Relaxed structures: R-3c Al2O3(01-12) on Pnma YFeO3(110)

2 cells of Al2O3(01-12) on 1 of YFeO3(110), with [01-1-1] along [001]; the film is strained by +2.7% and −0.9% in the plane and −0.4% along its normal. The learned potential PET-MAD placed the film on the substrate, for up to three pairs of terminations. DFT then relaxed up to 6 Å on each side of the interface, with the rest of the substrate held and the rest of the film rigid, and the same atoms of each slab alone.

The interface (40 Al, 20 Fe, 120 O and 20 Y atoms), relaxed in r2SCAN+rVV10:
200
Lattice="5.2531 0 0 0 9.4075 0 0 0 53.76" pbc="T T F"
O 0.538 9.022 7.103
O 3.393 1.252 7.512
Y 2.548 8.656 7.581
O 3.698 6.58 7.656
Fe 5.028 0.721 8.306
Fe 2.511 5.604 8.592
O 1.206 4.359 8.779
Y 2.589 2.501 9.139
O 1.83 7.228 9.327
O 1.544 0.527 9.524
O 4.13 8.871 9.519
O 4.782 2.257 9.551
Y 4.962 6.833 9.606
O 3.693 4.801 9.889
Fe 0.086 3.873 10.495
Fe 2.529 8.58 10.601
O 1.642 2.903 11.195
Y 0.084 0.934 11.36
O 0.578 5.533 11.409
O 3.618 7.202 11.633
O 3.18 0.582 11.834
O 0.999 8.287 11.76
Y 2.74 5.135 11.983
O 4.251 3.189 12.132
Fe 2.627 2.211 12.767
Fe 0 6.915 12.767
O 1.009 1.217 13.391
Y 2.527 8.67 13.576
O 2.045 3.862 13.717
O 4.244 5.559 13.881
O 1.617 6.611 13.901
O 4.672 8.308 14.066
Y 5.154 3.5 14.207
O 3.636 1.546 14.391
Fe 0 0.551 15.015
Fe 2.627 5.255 15.015
O 1.617 8.965 15.639
Y 0.099 7.01 15.823
O 0.582 2.202 15.964
O 3.636 3.899 16.129
O 1.009 4.951 16.149
O 3.208 6.648 16.314
Y 2.726 1.84 16.454
O 4.244 9.293 16.639
Fe 0 3.595 17.263
Fe 2.627 8.299 17.263
O 1.009 7.305 17.887
Y 2.527 5.35 18.071
O 2.045 0.542 18.212
O 4.244 2.24 18.377
O 1.617 3.291 18.397
O 4.672 4.988 18.561
Y 5.154 0.18 18.702
O 3.636 7.633 18.886
Fe 2.627 1.935 19.511
Fe 0 6.639 19.511
O 1.617 5.645 20.135
Y 0.099 3.69 20.319
O 0.582 8.29 20.46
O 3.636 0.58 20.624
O 1.009 1.631 20.645
O 3.208 3.328 20.809
Y 2.726 7.928 20.95
O 4.244 5.974 21.134
Fe 0 0.276 21.758
Fe 2.627 4.979 21.758
O 1.009 3.985 22.382
Y 2.527 2.031 22.567
O 2.045 6.63 22.708
O 4.244 8.327 22.872
O 1.617 9.379 22.892
O 4.672 1.669 23.057
Y 5.154 6.268 23.198
O 3.636 4.314 23.382
Fe 0.005 3.317 24.033
Fe 2.617 8.017 24.041
O 1.64 2.325 24.621
Y 0.076 0.395 24.796
O 0.584 4.983 24.924
O 3.627 6.63 25.038
O 0.982 7.758 25.183
Y 2.71 4.565 25.372
O 3.191 9.392 25.401
O 4.271 2.608 25.656
Fe 5.149 6.326 26.216
Fe 2.66 1.691 26.292
O 0.954 0.709 26.897
O 1.958 3.288 27.158
O 4.181 4.884 27.187
Y 2.339 8.219 27.18
O 1.538 6.157 27.352
O 4.471 7.72 27.515
Y 5.102 2.971 27.927
O 3.627 1.115 28
Fe 5.028 9.377 28.222
Fe 2.46 4.747 28.324
O 1.105 8.666 29.243
O 0.878 4.346 29.342
Y 0.094 6.425 29.28
O 3.375 5.657 29.538
O 4.259 2.947 30.594
O 1.624 2.146 30.786
O 4.248 7.72 30.788
O 1.511 6.873 30.929
Al 0.74 3.692 31.055
Al 0.805 8.53 31.133
Al 3.318 1.546 31.183
Al 3.215 6.194 31.22
O 4.891 0.536 31.704
O 4.845 5.223 31.739
O 2.31 0.008 31.764
O 2.218 4.682 31.839
Al 1.093 1.471 32.481
Al 3.733 3.829 32.495
Al 3.78 8.501 32.498
Al 1.021 6.133 32.561
O 2.967 2.197 32.9
O 0.277 3.078 32.867
O 2.954 6.893 32.931
O 0.311 7.811 32.926
O 1.186 0.744 34.191
O 3.814 4.544 34.21
O 1.164 5.434 34.232
O 3.817 9.255 34.205
Al 3.016 1.464 34.58
Al 0.377 3.799 34.578
Al 3.021 6.172 34.597
Al 0.391 8.526 34.596
O 4.502 2.368 35.285
O 1.873 2.909 35.275
O 4.5 7.077 35.296
O 1.874 7.615 35.291
Al 0.735 1.467 35.979
Al 3.361 3.813 35.981
Al 0.735 6.171 35.979
Al 3.361 8.517 35.981
O 2.568 0.741 36.338
O 5.196 4.54 36.339
O 2.568 5.444 36.338
O 5.196 9.244 36.339
O 0.821 2.188 37.68
O 3.446 3.091 37.679
O 0.821 6.892 37.68
O 3.446 7.795 37.679
Al 2.651 1.462 38.038
Al 0.027 3.819 38.038
Al 2.651 6.165 38.038
Al 0.027 8.523 38.038
O 1.512 0.018 38.737
O 4.141 0.559 38.736
O 1.512 4.721 38.737
O 4.141 5.263 38.736
Al 0.372 1.461 39.438
Al 2.999 3.819 39.436
Al 0.372 6.165 39.438
Al 2.999 8.523 39.436
O 2.207 2.188 39.796
O 4.833 3.092 39.795
O 2.207 6.892 39.796
O 4.833 7.796 39.795
O 0.457 0.74 41.137
O 3.086 4.54 41.137
O 0.457 5.443 41.137
O 3.086 9.244 41.137
Al 2.292 1.467 41.496
Al 4.916 3.813 41.495
Al 2.292 6.171 41.496
Al 4.916 8.517 41.495
O 3.776 2.37 42.195
O 1.152 2.911 42.193
O 3.776 7.073 42.195
O 1.152 7.615 42.193
Al 0.012 1.469 42.891
Al 2.639 3.812 42.891
Al 0.012 6.173 42.891
Al 2.639 8.515 42.891
O 1.845 0.731 43.279
O 4.47 4.55 43.279
O 1.845 5.434 43.279
O 4.47 9.253 43.279
O 0.073 2.203 44.551
O 2.699 3.079 44.55
O 0.073 6.906 44.551
O 2.699 7.783 44.55
Al 1.939 1.44 45.002
Al 4.565 3.841 45.003
Al 1.939 6.144 45.002
Al 4.565 8.545 45.003
O 0.788 0.034 45.769
O 3.415 0.542 45.768
O 0.788 4.738 45.769
O 3.415 5.246 45.768
Al 4.957 1.599 46.273
Al 2.329 3.682 46.273
Al 4.957 6.303 46.273
Al 2.329 8.385 46.273
O 1.39 2.232 46.68
O 4.017 3.048 46.68
O 1.39 6.936 46.68
O 4.017 7.752 46.68

The strained slab of R-3c Al2O3(01-12) alone (40 Al and 60 O atoms), relaxed in r2SCAN+rVV10:
100
Lattice="5.2531 0 0 0 9.4075 0 0 0 30.24" pbc="T T F"
O 1.627 2.231 7.184
O 4.253 3.046 7.184
O 1.627 6.935 7.183
O 4.253 7.75 7.184
Al 3.316 1.596 7.588
Al 0.69 3.681 7.588
Al 3.316 6.3 7.588
Al 0.69 8.384 7.588
O 2.231 0.032 8.097
O 4.857 0.541 8.098
O 2.231 4.735 8.097
O 4.857 5.245 8.097
Al 1.083 1.439 8.857
Al 3.709 3.837 8.858
Al 1.083 6.143 8.857
Al 3.709 8.541 8.858
O 2.952 2.198 9.31
O 0.325 3.079 9.31
O 2.952 6.901 9.311
O 0.324 7.782 9.31
O 1.176 0.73 10.577
O 3.802 4.546 10.577
O 1.175 5.434 10.577
O 3.802 9.25 10.577
Al 3.01 1.467 10.972
Al 0.383 3.81 10.972
Al 3.01 6.171 10.972
Al 0.383 8.514 10.972
O 4.495 2.37 11.675
O 1.868 2.907 11.675
O 4.495 7.073 11.675
O 1.868 7.611 11.674
Al 0.728 1.465 12.356
Al 3.354 3.811 12.358
Al 0.728 6.169 12.356
Al 3.354 8.515 12.358
O 2.561 0.738 12.715
O 5.189 4.537 12.716
O 2.561 5.442 12.715
O 5.189 9.241 12.716
O 0.814 2.186 14.057
O 3.439 3.089 14.057
O 0.814 6.89 14.057
O 3.439 7.793 14.057
Al 2.644 1.459 14.415
Al 0.02 3.817 14.416
Al 2.644 6.163 14.415
Al 0.02 8.52 14.416
O 1.505 0.015 15.114
O 4.134 0.557 15.113
O 1.505 4.719 15.114
O 4.134 5.261 15.113
Al 0.366 1.459 15.815
Al 2.992 3.817 15.813
Al 0.366 6.163 15.815
Al 2.992 8.521 15.813
O 2.2 2.186 16.173
O 4.826 3.09 16.172
O 2.2 6.889 16.173
O 4.826 7.794 16.172
O 0.45 0.737 17.514
O 3.079 4.538 17.514
O 0.45 5.441 17.514
O 3.079 9.242 17.514
Al 2.285 1.465 17.873
Al 4.909 3.811 17.872
Al 2.285 6.168 17.873
Al 4.909 8.515 17.872
O 3.77 2.367 18.572
O 1.145 2.909 18.57
O 3.77 7.071 18.572
O 1.145 7.613 18.57
Al 0.005 1.467 19.268
Al 2.632 3.809 19.268
Al 0.005 6.17 19.268
Al 2.632 8.513 19.268
O 1.838 0.729 19.656
O 4.463 4.547 19.657
O 1.838 5.432 19.656
O 4.463 9.251 19.657
O 0.066 2.2 20.928
O 2.692 3.077 20.927
O 0.066 6.904 20.928
O 2.692 7.78 20.927
Al 1.932 1.438 21.379
Al 4.559 3.839 21.38
Al 1.932 6.142 21.379
Al 4.559 8.543 21.38
O 0.781 0.032 22.146
O 3.408 0.54 22.145
O 0.781 4.736 22.146
O 3.408 5.244 22.145
Al 4.95 1.597 22.65
Al 2.322 3.679 22.65
Al 4.95 6.301 22.65
Al 2.322 8.383 22.65
O 1.383 2.23 23.057
O 4.01 3.046 23.057
O 1.383 6.934 23.057
O 4.01 7.75 23.057
